Relaxed structures from a DFT study of the reaction Ga(CH3)2* → GaCH3* + CH3* (decomposition of an adsorbed fragment; the group's CH3 moves to a surface Ga atom that is bonded to its site, and its Ga atom bonds to a surface As atom that is two bonds from its site) at two bonded surface atoms (Ga-CH3 and As-Ga(CH3)2) on otherwise clean GaAs(110)

They can include metastable forms and reference structures, such as a clean host or a free molecule. Learned potentials proposed many of the starting structures, and made any amorphous part.

A slab (As30C3Ga31H21), relaxed in r2SCAN+rVV10 with the first 24 atoms held:
85
Lattice="11.9806 0 0 0 11.2954 0 0 0 25" pbc="T T F"
H 0 0.529 6.033
H 3.994 0.529 6.033
H 7.987 0.529 6.033
H 1.997 3.73 6
H 5.99 3.73 6
H 9.984 3.73 6
H 0 6.176 6.033
H 3.994 6.176 6.033
H 7.987 6.176 6.033
H 1.997 9.378 6
H 5.99 9.378 6
H 9.984 9.378 6
As 0 1.412 7.282
As 3.994 1.412 7.282
As 7.987 1.412 7.282
Ga 1.997 2.824 7.282
Ga 5.99 2.824 7.282
Ga 9.984 2.824 7.282
As 0 7.06 7.282
As 3.994 7.06 7.282
As 7.987 7.06 7.282
Ga 1.997 8.472 7.282
Ga 5.99 8.472 7.282
Ga 9.984 8.472 7.282
Ga 4.003 5.572 9.244
Ga 7.981 5.57 9.239
Ga 11.978 5.57 9.238
Ga -0.001 11.221 9.242
Ga 3.995 11.216 9.231
Ga 7.986 11.224 9.244
As 1.998 4.166 9.291
As 5.991 4.152 9.305
As 9.982 4.162 9.291
As 1.996 9.806 9.292
As 5.991 9.807 9.293
As 9.983 9.809 9.291
As 4 1.342 11.231
Ga 1.995 8.365 11.248
As 7.986 1.324 11.263
As 11.977 1.326 11.264
Ga 1.991 2.746 11.261
Ga 9.977 2.747 11.265
Ga 6.004 2.759 11.306
As 3.996 6.95 11.28
As 7.989 6.956 11.266
As 11.975 6.954 11.264
Ga 5.994 8.374 11.254
Ga 9.981 8.382 11.256
As 1.989 9.82 13.227
As 6.014 9.826 13.238
As 9.966 9.831 13.236
Ga 4.004 11.207 13.216
As 5.999 4.107 13.331
As 2.007 4.179 13.266
As 9.97 4.174 13.266
Ga 7.95 5.58 13.328
Ga 11.972 5.585 13.33
Ga 11.967 11.233 13.31
Ga 7.986 11.294 13.345
Ga 4.047 5.575 13.352
Ga 1.873 2.345 14.818
Ga 9.941 2.338 14.832
Ga 1.987 7.997 14.802
Ga 6.004 8.006 14.819
Ga 9.985 8.006 14.802
As 4.028 1.321 15.241
Ga 6.148 2.736 15.384
As 7.997 1.131 15.498
As 11.924 1.127 15.492
As 3.992 6.839 15.488
As 7.997 6.816 15.478
As 11.977 6.809 15.476
H 1.401 10.035 16.593
H 6.413 10.127 16.675
Ga 3.896 10.718 16.745
C 5.937 3.752 17.059
H 5.009 4.325 17.055
H 6.772 4.442 17.189
C 2.176 10.021 17.361
C 5.613 10.068 17.417
H 2.292 9.014 17.767
H 5.526 9.051 17.802
H 5.924 3.052 17.897
H 1.812 10.673 18.162
H 5.922 10.72 18.24

A slab (As30C3Ga31H21), relaxed in r2SCAN+rVV10 with the first 24 atoms held:
85
Lattice="11.9806 0 0 0 11.2954 0 0 0 25" pbc="T T F"
H 0 0.529 6.033
H 3.994 0.529 6.033
H 7.987 0.529 6.033
H 1.997 3.73 6
H 5.99 3.73 6
H 9.984 3.73 6
H 0 6.176 6.033
H 3.994 6.176 6.033
H 7.987 6.176 6.033
H 1.997 9.378 6
H 5.99 9.378 6
H 9.984 9.378 6
As 0 1.412 7.282
As 3.994 1.412 7.282
As 7.987 1.412 7.282
Ga 1.997 2.824 7.282
Ga 5.99 2.824 7.282
Ga 9.984 2.824 7.282
As 0 7.06 7.282
As 3.994 7.06 7.282
As 7.987 7.06 7.282
Ga 1.997 8.472 7.282
Ga 5.99 8.472 7.282
Ga 9.984 8.472 7.282
Ga 4.008 5.567 9.234
Ga 7.978 5.574 9.247
Ga 11.976 5.562 9.232
Ga 3.997 11.217 9.234
Ga 7.986 11.23 9.243
Ga 11.979 11.21 9.225
As 5.994 4.146 9.314
As 2 4.169 9.282
As 9.976 4.159 9.303
As 1.997 9.798 9.303
As 6.002 9.811 9.29
As 9.973 9.807 9.292
As 0.005 1.349 11.206
As 3.992 1.345 11.223
Ga 1.996 8.321 11.242
As 7.981 1.328 11.268
Ga 9.973 2.742 11.282
Ga 2.003 2.768 11.263
Ga 5.994 2.754 11.323
As 7.984 6.923 11.305
As 4.033 6.965 11.253
As 11.944 6.953 11.252
Ga 6.013 8.396 11.26
Ga 9.961 8.383 11.259
As 2.02 4.257 13.176
As 1.997 9.798 13.231
As 5.976 9.86 13.24
As 9.981 9.853 13.232
Ga 0.024 11.236 13.194
Ga 3.959 11.263 13.238
As 9.994 4.093 13.346
Ga 4.057 5.591 13.307
Ga 11.974 5.585 13.311
Ga 7.975 11.275 13.331
As 5.969 4.045 13.39
Ga 7.948 5.51 13.376
Ga 1.997 7.942 14.791
Ga 6.004 8.025 14.791
Ga 9.982 8.014 14.778
Ga 9.87 2.252 14.972
As 0.178 1.336 15.205
Ga 2.029 2.989 15.203
As 3.851 1.303 15.264
Ga 6.099 2.648 15.486
As 4.021 6.831 15.461
As 7.993 6.837 15.471
As 11.958 6.809 15.461
As 7.935 1.004 15.56
Ga 2.027 11.289 16.226
C 1.929 3.866 16.968
C 5.911 3.718 17.123
H 0.931 4.279 17.123
H 4.997 4.312 17.098
H 2.657 4.673 17.05
H 6.764 4.393 17.217
H 1.024 9.264 17.422
C 1.888 9.904 17.6
H 2.796 9.304 17.656
H 2.134 3.132 17.752
H 5.884 3.049 17.985
H 1.745 10.422 18.553

A slab (As30C3Ga31H21), relaxed in r2SCAN+rVV10 with the first 24 atoms held:
85
Lattice="11.9806 0 0 0 11.2954 0 0 0 25" pbc="T T F"
H 0 0.529 6.033
H 3.994 0.529 6.033
H 7.987 0.529 6.033
H 1.997 3.73 6
H 5.99 3.73 6
H 9.984 3.73 6
H 0 6.176 6.033
H 3.994 6.176 6.033
H 7.987 6.176 6.033
H 1.997 9.378 6
H 5.99 9.378 6
H 9.984 9.378 6
As 0 1.412 7.282
As 3.994 1.412 7.282
As 7.987 1.412 7.282
Ga 1.997 2.824 7.282
Ga 5.99 2.824 7.282
Ga 9.984 2.824 7.282
As 0 7.06 7.282
As 3.994 7.06 7.282
As 7.987 7.06 7.282
Ga 1.997 8.472 7.282
Ga 5.99 8.472 7.282
Ga 9.984 8.472 7.282
Ga 4.007 5.566 9.234
Ga 7.979 5.575 9.247
Ga 11.976 5.564 9.232
Ga 3.997 11.215 9.233
Ga 7.987 11.23 9.243
Ga 11.977 11.21 9.223
As 5.995 4.147 9.314
As 2 4.169 9.283
As 9.976 4.161 9.302
As 1.997 9.798 9.304
As 6.002 9.81 9.29
As 9.973 9.807 9.292
As 3.994 1.345 11.222
As 0.006 1.351 11.204
Ga 1.995 8.322 11.246
As 7.982 1.326 11.269
Ga 9.973 2.742 11.283
Ga 2.005 2.766 11.262
Ga 5.996 2.755 11.322
As 7.984 6.922 11.305
As 4.032 6.964 11.253
As 11.944 6.953 11.257
Ga 6.013 8.393 11.261
Ga 9.961 8.383 11.26
As 2.021 4.257 13.178
As 2.001 9.801 13.233
As 5.978 9.857 13.241
As 9.982 9.853 13.233
Ga 0.024 11.237 13.191
Ga 3.965 11.265 13.237
As 9.994 4.091 13.347
Ga 4.057 5.591 13.307
Ga 11.973 5.585 13.317
Ga 7.976 11.273 13.333
As 5.966 4.041 13.392
Ga 7.947 5.505 13.377
Ga 1.996 7.947 14.792
Ga 6.004 8.022 14.792
Ga 9.981 8.013 14.777
Ga 9.863 2.248 14.971
As 0.179 1.343 15.2
Ga 2.036 2.991 15.206
As 3.851 1.301 15.264
Ga 6.096 2.646 15.489
As 4.019 6.831 15.46
As 7.994 6.834 15.471
As 11.959 6.814 15.464
As 7.931 1.001 15.562
Ga 2.016 11.283 16.212
C 1.947 3.865 16.971
C 5.917 3.721 17.123
H 0.969 4.328 17.108
H 5.005 4.315 17.1
H 2.712 4.636 17.065
H 6.771 4.396 17.207
H 0.986 9.298 17.467
H 2.772 9.24 17.565
C 1.896 9.888 17.578
H 2.1 3.123 17.759
H 5.897 3.057 17.989
H 1.86 10.408 18.539

A slab (As30C3Ga31H21), relaxed in r2SCAN+rVV10 with the first 24 atoms held:
85
Lattice="11.9806 0 0 0 11.2954 0 0 0 25" pbc="T T F"
H 0 0.529 6.033
H 3.994 0.529 6.033
H 7.987 0.529 6.033
H 1.997 3.73 6
H 5.99 3.73 6
H 9.984 3.73 6
H 0 6.176 6.033
H 3.994 6.176 6.033
H 7.987 6.176 6.033
H 1.997 9.378 6
H 5.99 9.378 6
H 9.984 9.378 6
As 0 1.412 7.282
As 3.994 1.412 7.282
As 7.987 1.412 7.282
Ga 1.997 2.824 7.282
Ga 5.99 2.824 7.282
Ga 9.984 2.824 7.282
As 0 7.06 7.282
As 3.994 7.06 7.282
As 7.987 7.06 7.282
Ga 1.997 8.472 7.282
Ga 5.99 8.472 7.282
Ga 9.984 8.472 7.282
Ga 4.007 5.566 9.233
Ga 7.979 5.575 9.247
Ga 11.976 5.565 9.232
Ga 3.997 11.214 9.233
Ga 7.987 11.23 9.243
Ga 11.977 11.209 9.223
As 5.995 4.147 9.314
As 2 4.169 9.283
As 9.976 4.16 9.303
As 1.997 9.798 9.304
As 6.002 9.81 9.29
As 9.973 9.806 9.292
As 3.994 1.345 11.221
As 0.006 1.351 11.204
Ga 1.995 8.322 11.246
As 7.983 1.325 11.269
Ga 9.973 2.741 11.283
Ga 2.005 2.767 11.262
Ga 5.997 2.755 11.322
As 7.984 6.922 11.306
As 4.032 6.964 11.252
As 11.943 6.953 11.257
Ga 6.012 8.393 11.26
Ga 9.961 8.383 11.261
As 2.022 4.256 13.178
As 2.001 9.8 13.235
As 5.977 9.86 13.24
As 9.983 9.853 13.234
Ga 0.025 11.237 13.191
Ga 3.964 11.267 13.238
As 9.994 4.09 13.348
Ga 4.058 5.591 13.304
Ga 11.974 5.584 13.316
Ga 7.976 11.273 13.333
As 5.966 4.041 13.391
Ga 7.947 5.504 13.377
Ga 1.998 7.942 14.793
Ga 6.007 8.025 14.79
Ga 9.984 8.012 14.778
Ga 9.861 2.246 14.972
As 0.179 1.345 15.2
Ga 2.037 2.994 15.209
As 3.847 1.299 15.268
Ga 6.092 2.646 15.487
As 4.025 6.829 15.456
As 7.995 6.835 15.47
As 11.96 6.811 15.465
As 7.928 1.001 15.562
Ga 2.008 11.275 16.207
C 1.937 3.881 16.968
H 2.603 4.743 17.012
C 5.904 3.719 17.122
H 4.981 4.298 17.105
H 0.917 4.221 17.155
H 6.747 4.409 17.202
H 2.752 9.189 17.499
H 0.967 9.315 17.493
C 1.903 9.869 17.563
H 2.225 3.176 17.752
H 5.901 3.055 17.987
H 1.939 10.377 18.531
